Relaxed crystal structures

Sc5Pd4Si6 (Immm), relaxed in PBE:
{"group": "Immm", "cell": {"a": 4, "b": 9.526, "c": 13.221}, "sites": [["Sc", "2a", 0, 0, 0], ["Sc", "4h", 0, 0.1709, 0.5], ["Sc", "4i", 0, 0, 0.2722], ["Pd", "8l", 0, 0.2673, 0.1683], ["Si", "4j", 0.5, 0, 0.4111], ["Si", "8l", 0, 0.3763, 0.3537]]}

ZrPdSi (Pnma), relaxed in PBE:
{"group": "Pnma", "cell": {"a": 6.655, "b": 3.91, "c": 7.655}, "sites": [["Zr", "4c", 0.0268, 0.25, 0.6801], ["Pd", "4c", 0.1434, 0.25, 0.0614], ["Si", "4c", 0.7608, 0.25, 0.1233]]}

HfPdSi (Pnma), relaxed in PBE:
{"group": "Pnma", "cell": {"a": 6.604, "b": 3.89, "c": 7.613}, "sites": [["Hf", "4c", 0.0278, 0.25, 0.6789], ["Pd", "4c", 0.1429, 0.25, 0.0619], ["Si", "4c", 0.7586, 0.25, 0.1245]]}

Zr3Pd2Si3 (Cmcm), relaxed in PBE:
{"group": "Cmcm", "cell": {"a": 3.944, "b": 10.468, "c": 13.201}, "sites": [["Zr", "8f", 0, 0.433, 0.1204], ["Zr", "4c", 0, 0.1377, 0.25], ["Pd", "8f", 0, 0.7224, 0.0848], ["Si", "8f", 0, 0.0996, 0.0419], ["Si", "4c", 0, 0.8451, 0.25]]}

LaPdSi3 (I4mm), relaxed in PBE:
{"group": "I4mm", "cell": {"a": 4.37, "c": 9.71}, "sites": [["La", "2a", 0, 0, 0], ["Pd", "2a", 0, 0, 0.648], ["Si", "2a", 0, 0, 0.3962], ["Si", "4b", 0, 0.5, 0.2612]]}

TbPd2Si2 (I4/mmm), relaxed in PBE:
{"group": "I4/mmm", "cell": {"a": 4.164, "c": 9.967}, "sites": [["Tb", "2a", 0, 0, 0], ["Pd", "4d", 0, 0.5, 0.25], ["Si", "4e", 0, 0, 0.3829]]}

Y2PdSi3 (P6/mmm), relaxed in PBE:
{"group": "P6/mmm", "cell": {"a": 8.16, "c": 4.068}, "sites": [["Y", "1a", 0, 0, 0], ["Y", "3f", 0.5, 0, 0], ["Pd", "2d", "1/3", "2/3", 0.5], ["Si", "6m", 0.1659, 0.3318, 0.5]]}

LuPdSi (Pnma), relaxed in PBE:
{"group": "Pnma", "cell": {"a": 6.835, "b": 4.25, "c": 7.47}, "sites": [["Lu", "4c", 0.0009, 0.25, 0.7012], ["Pd", "4c", 0.1874, 0.25, 0.0791], ["Si", "4c", 0.7964, 0.25, 0.095]]}

GdPd2Si2 (I4/mmm), relaxed in PBE:
{"group": "I4/mmm", "cell": {"a": 4.176, "c": 9.998}, "sites": [["Gd", "2a", 0, 0, 0], ["Pd", "4d", 0, 0.5, 0.25], ["Si", "4e", 0, 0, 0.3828]]}

Tm2Pd3Si5 (Ibam), relaxed in PBE:
{"group": "Ibam", "cell": {"a": 9.987, "b": 11.462, "c": 5.895}, "sites": [["Tm", "8j", 0.2681, 0.3721, 0], ["Pd", "8j", 0.1135, 0.1389, 0], ["Pd", "4b", 0.5, 0, 0.25], ["Si", "4a", 0, 0, 0.25], ["Si", "8g", 0, 0.2745, 0.25], ["Si", "8j", 0.3475, 0.1142, 0]]}

TmPd2Si2 (I4/mmm), relaxed in PBE:
{"group": "I4/mmm", "cell": {"a": 4.126, "c": 9.95}, "sites": [["Tm", "2a", 0, 0, 0], ["Pd", "4d", 0, 0.5, 0.25], ["Si", "4e", 0, 0, 0.3842]]}
